Relaxed surfaces of Sc6Nb2C7 (P4332)

Miller indices refer to the conventional cell with roughly a = 9.2 Å. A slab's termination, or an adsorbate's site, needn't be the most stable one. Unless it was free, the lattice is the bulk crystal's, which may come from another functional.

A (100) slab (56 C, 16 Nb and 48 Sc atoms), relaxed in r2SCAN:
120
Lattice="9.2628 0 0 0 9.2628 0 0 0 31.4336" pbc="T T F"
Sc 3.446 1.157 7.26
C 1.069 1.23 7.64
C 5.837 1.176 7.637
C 3.37 3.448 7.611
C 8.144 3.402 7.604
Sc 8.309 5.746 7.611
C 3.487 8.16 7.616
Sc 5.783 3.279 7.671
C 1.139 5.676 7.712
Sc 3.261 5.778 7.65
Sc 1.158 8.121 7.671
C 8.063 8.162 7.721
Sc 5.777 8.319 7.677
Nb 8.176 1.177 7.771
Nb 1.211 3.399 7.852
C 8.123 1.126 9.842
Sc 8.07 3.519 9.803
Nb 8.073 8.014 9.846
C 1.187 3.488 9.89
C 5.802 3.476 9.942
Sc 3.512 3.632 9.94
C 3.421 5.802 9.941
C 8.162 5.849 9.894
C 1.115 8.03 9.902
Sc 3.472 7.96 9.879
Sc 1.041 1.127 9.966
Sc 5.926 1.184 9.957
Nb 1.123 5.788 9.986
C 5.833 8.106 9.99
Sc 5.782 5.78 10.062
Sc 1.167 8.117 12.077
C 1.16 1.137 12.24
Sc 1.325 3.45 12.236
Sc 5.638 3.472 12.227
C 1.215 5.778 12.164
C 5.74 5.84 12.229
C 3.527 8.04 12.246
C 8.053 8.104 12.201
Nb 5.753 8.151 12.165
Sc 8.129 0.996 12.252
C 5.796 1.094 12.3
C 3.48 3.513 12.292
Nb 3.432 5.85 12.299
Sc 8.106 5.942 12.256
Sc 3.463 1.146 12.416
Sc 5.811 5.79 14.393
Nb 5.846 1.203 14.519
Sc 1.156 1.316 14.542
Sc 1.139 5.623 14.55
C 3.476 5.73 14.488
C 5.79 8.149 14.538
C 3.522 1.199 14.564
C 8.043 1.154 14.62
C 5.725 3.414 14.566
C 1.201 3.468 14.603
Nb 3.532 3.524 14.608
C 8.103 5.788 14.551
Sc 3.642 8.099 14.582
Sc 7.942 8.084 14.564
Sc 8.101 3.491 14.708
Sc 3.469 1.14 16.725
Nb 8.164 1.108 16.825
C 5.832 1.163 16.831
C 3.412 3.477 16.814
C 1.094 1.218 16.868
Sc 5.787 3.316 16.891
Nb 1.215 3.428 16.914
C 8.153 3.432 16.869
C 1.159 5.746 16.895
Sc 3.311 5.81 16.87
Sc 8.274 5.796 16.852
C 3.471 8.106 16.883
C 8.108 8.164 16.945
Sc 5.77 8.271 16.884
Sc 1.18 8.104 17.041
Sc 8.094 3.485 19.017
C 8.111 1.118 19.141
C 1.164 3.537 19.133
Nb 8.064 8.044 19.135
Sc 1.007 1.159 19.207
Sc 5.956 1.182 19.198
C 5.791 3.495 19.194
Sc 3.497 3.635 19.181
C 3.421 5.79 19.232
C 8.158 5.854 19.188
Sc 3.475 7.952 19.178
C 1.109 8.054 19.205
Nb 1.121 5.743 19.269
C 5.846 8.116 19.27
Sc 5.799 5.777 19.356
C 1.201 5.788 21.444
Sc 1.151 8.114 21.372
Nb 5.754 8.106 21.448
Sc 8.144 0.999 21.494
C 5.818 1.144 21.544
C 1.17 1.156 21.491
Sc 1.295 3.448 21.477
Sc 5.672 3.504 21.468
C 5.746 5.865 21.532
C 3.531 8.045 21.54
C 8.052 8.093 21.493
Sc 3.438 1.113 21.63
C 3.491 3.505 21.592
Nb 3.441 5.88 21.588
Sc 8.104 5.934 21.555
Nb 5.843 1.233 23.582
Nb 3.544 3.454 23.662
C 3.432 5.732 23.713
C 5.771 8.218 23.722
C 3.513 1.229 23.83
C 8.002 1.184 23.822
Sc 1.152 1.352 23.763
C 5.701 3.401 23.793
C 1.205 3.456 23.797
Sc 1.145 5.575 23.757
C 8.118 5.734 23.818
Sc 5.789 5.773 23.763
Sc 3.677 8.148 23.823
Sc 7.893 8.116 23.784
Sc 8.077 3.475 24.173
